Relaxed crystal structures

FeZr2S4 (Cm), relaxed in r2SCAN:
{"group": "Cm", "cell": {"a": 13.496, "b": 3.692, "c": 6.325, "beta": 117.73}, "sites": [["Fe", "2a", 0, 0, 0], ["Zr", "2a", 0.1819, 0, 0.8589], ["Zr", "2a", 0.6765, 0, 0.3301], ["S", "2a", 0.0573, 0, 0.3979], ["S", "2a", 0.3054, 0, 0.3041], ["S", "2a", 0.5501, 0, 0.8729], ["S", "2a", 0.8042, 0, 0.8039]]}

K2Cu3FeS4 (C222), relaxed in r2SCAN:
{"group": "C222", "cell": {"a": 5.428, "b": 13.119, "c": 5.448}, "sites": [["Fe", "2a", 0, 0, 0], ["Cu", "2b", 0, 0.5, 0], ["Cu", "2c", 0.5, 0, 0.5], ["Cu", "2d", 0, 0, 0.5], ["S", "8l", 0.2438, 0.1028, 0.2439], ["K", "4k", 0.25, 0.25, 0.7464]]}

K2Li3FeS4 (C222), relaxed in r2SCAN:
{"group": "C222", "cell": {"a": 5.67, "b": 13.022, "c": 5.667}, "sites": [["Fe", "2a", 0, 0, 0], ["Li", "2b", 0, 0.5, 0], ["Li", "2c", 0.5, 0, 0.5], ["Li", "2d", 0, 0, 0.5], ["S", "8l", 0.2349, 0.0998, 0.2352], ["K", "4k", 0.25, 0.25, 0.7522]]}

NaFeS2 (R3), relaxed in r2SCAN:
{"group": "R3", "cell": {"a": 10.272, "c": 10.395}, "sites": [["Fe", "9b", 0.9864, 0.7731, 0.604], ["S", "9b", 0.9438, 0.6709, 0.4059], ["S", "9b", 0.2007, 0.9876, 0.6411], ["Na", "9b", 0.912, 0.2012, 0.1934]]}

KFeS2 (C2), relaxed in r2SCAN:
{"group": "C2", "cell": {"a": 10.927, "b": 15.844, "c": 7.854, "beta": 133.12}, "sites": [["K", "2a", 0, 0, 0], ["K", "4c", 0.1657, 0.17, 0.9014], ["K", "4c", 0.2089, 0.3564, 0.5461], ["Fe", "2b", 0, 0.7604, 0.5], ["Fe", "4c", 0.0919, 0.5885, 0.3027], ["Fe", "4c", 0.2088, 0.4281, 0.1109], ["S", "2a", 0, 0.3447, 0], ["S", "2a", 0, 0.6672, 0], ["S", "4c", 0.099, 0.8394, 0.8113], ["S", "4c", 0.126, 0.5034, 0.8016], ["S", "4c", 0.1949, 0.0116, 0.5867], ["S", "4c", 0.2119, 0.6817, 0.5958]]}

LiFeS2 (R3), relaxed in r2SCAN:
{"group": "R3", "cell": {"a": 10.193, "c": 9.644}, "sites": [["Fe", "9b", 0.9665, 0.768, 0.6], ["S", "9b", 0.9615, 0.7353, 0.3721], ["S", "9b", 0.1905, 0.9678, 0.6678], ["Li", "9b", 0.9092, 0.2569, 0.2304]]}

K3FeS3 (C2/m), relaxed in r2SCAN:
{"group": "C2/m", "cell": {"a": 8.4, "b": 12.841, "c": 7.53, "beta": 103.12}, "sites": [["K", "4g", 0, 0.2538, 0], ["K", "4h", 0, 0.1778, 0.5], ["K", "4i", 0.6091, 0, 0.3575], ["Fe", "4i", 0.1599, 0, 0.1431], ["S", "4i", 0.1075, 0, 0.8292], ["S", "8j", 0.2908, 0.1428, 0.272]]}

Cs3FeS3 (R3m), relaxed in r2SCAN:
{"group": "R3m", "cell": {"a": 11.452, "c": 6.898}, "sites": [["Cs", "9b", 0.1417, 0.8583, 0], ["Fe", "3a", 0, 0, 0.5113], ["S", "9b", 0.1104, 0.8896, 0.4959]]}

Cs3FeS3 (P63/m), relaxed in r2SCAN:
{"group": "P6_3/m", "cell": {"a": 9.791, "c": 7.08}, "sites": [["Fe", "2c", "1/3", "2/3", 0.25], ["S", "6h", 0.1231, 0.4311, 0.25], ["Cs", "6h", 0.9057, 0.6273, 0.25]]}

Na2FeScS4 (P2/m), relaxed in r2SCAN:
{"group": "P2/m", "cell": {"a": 6.36, "b": 3.699, "c": 6.888, "beta": 108.07}, "sites": [["Fe", "1a", 0, 0, 0], ["Sc", "1e", 0.5, 0.5, 0], ["Na", "1f", 0, 0.5, 0.5], ["Na", "1g", 0.5, 0, 0.5], ["S", "2m", 0.253, 0, 0.785], ["S", "2n", 0.7728, 0.5, 0.7913]]}

MnFe2S4 (Fd-3m), relaxed in r2SCAN:
{"group": "Fd-3m", "origin": 2, "cell": {"a": 10.08}, "sites": [["Mn", "8a", 0.125, 0.125, 0.125], ["Fe", "16d", 0.5, 0.5, 0.5], ["S", "32e", 0.2566, 0.2566, 0.2566]]}

MgFe2S4 (R3m), relaxed in r2SCAN:
{"group": "R3m", "cell": {"a": 7.189, "c": 17.771}, "sites": [["Mg", "3a", 0, 0, 0.123], ["Mg", "3a", 0, 0, 0.5004], ["Fe", "3a", 0, 0, 0.8773], ["Fe", "9b", 0.4975, 0.5025, 0.0018], ["S", "3a", 0, 0, 0.2594], ["S", "3a", 0, 0, 0.7486], ["S", "9b", 0.1791, 0.8209, 0.0761], ["S", "9b", 0.8282, 0.1718, 0.9233]]}

MnFe2S4 (R3m), relaxed in r2SCAN:
{"group": "R3m", "cell": {"a": 7.07, "c": 17.464}, "sites": [["Mn", "3a", 0, 0, 0.123], ["Mn", "3a", 0, 0, 0.499], ["Fe", "3a", 0, 0, 0.874], ["Fe", "9b", 0.4979, 0.5021, -0.001], ["S", "3a", 0, 0, 0.2539], ["S", "3a", 0, 0, 0.7443], ["S", "9b", 0.1749, 0.8251, 0.0779], ["S", "9b", 0.8275, 0.1725, 0.9177]]}

Na2FeCrS4 (P2/m), relaxed in r2SCAN:
{"group": "P2/m", "cell": {"a": 6.221, "b": 3.583, "c": 6.814, "beta": 107.67}, "sites": [["Fe", "1a", 0, 0, 0], ["Cr", "1e", 0.5, 0.5, 0], ["Na", "1f", 0, 0.5, 0.5], ["Na", "1g", 0.5, 0, 0.5], ["S", "2m", 0.2705, 0, 0.7974], ["S", "2n", 0.7602, 0.5, 0.7946]]}

Na2FeCrS4 (P2/c), relaxed in r2SCAN:
{"group": "P2/c", "cell": {"a": 6.805, "b": 7.152, "c": 6.233, "beta": 107.7}, "sites": [["Fe", "2e", 0, 0.1291, 0.25], ["Cr", "2e", 0, 0.6241, 0.25], ["Na", "2f", 0.5, 0.3736, 0.25], ["Na", "2f", 0.5, 0.8755, 0.25], ["S", "4g", 0.7957, 0.1275, 0.5189], ["S", "4g", 0.7978, 0.6212, 0.5127]]}
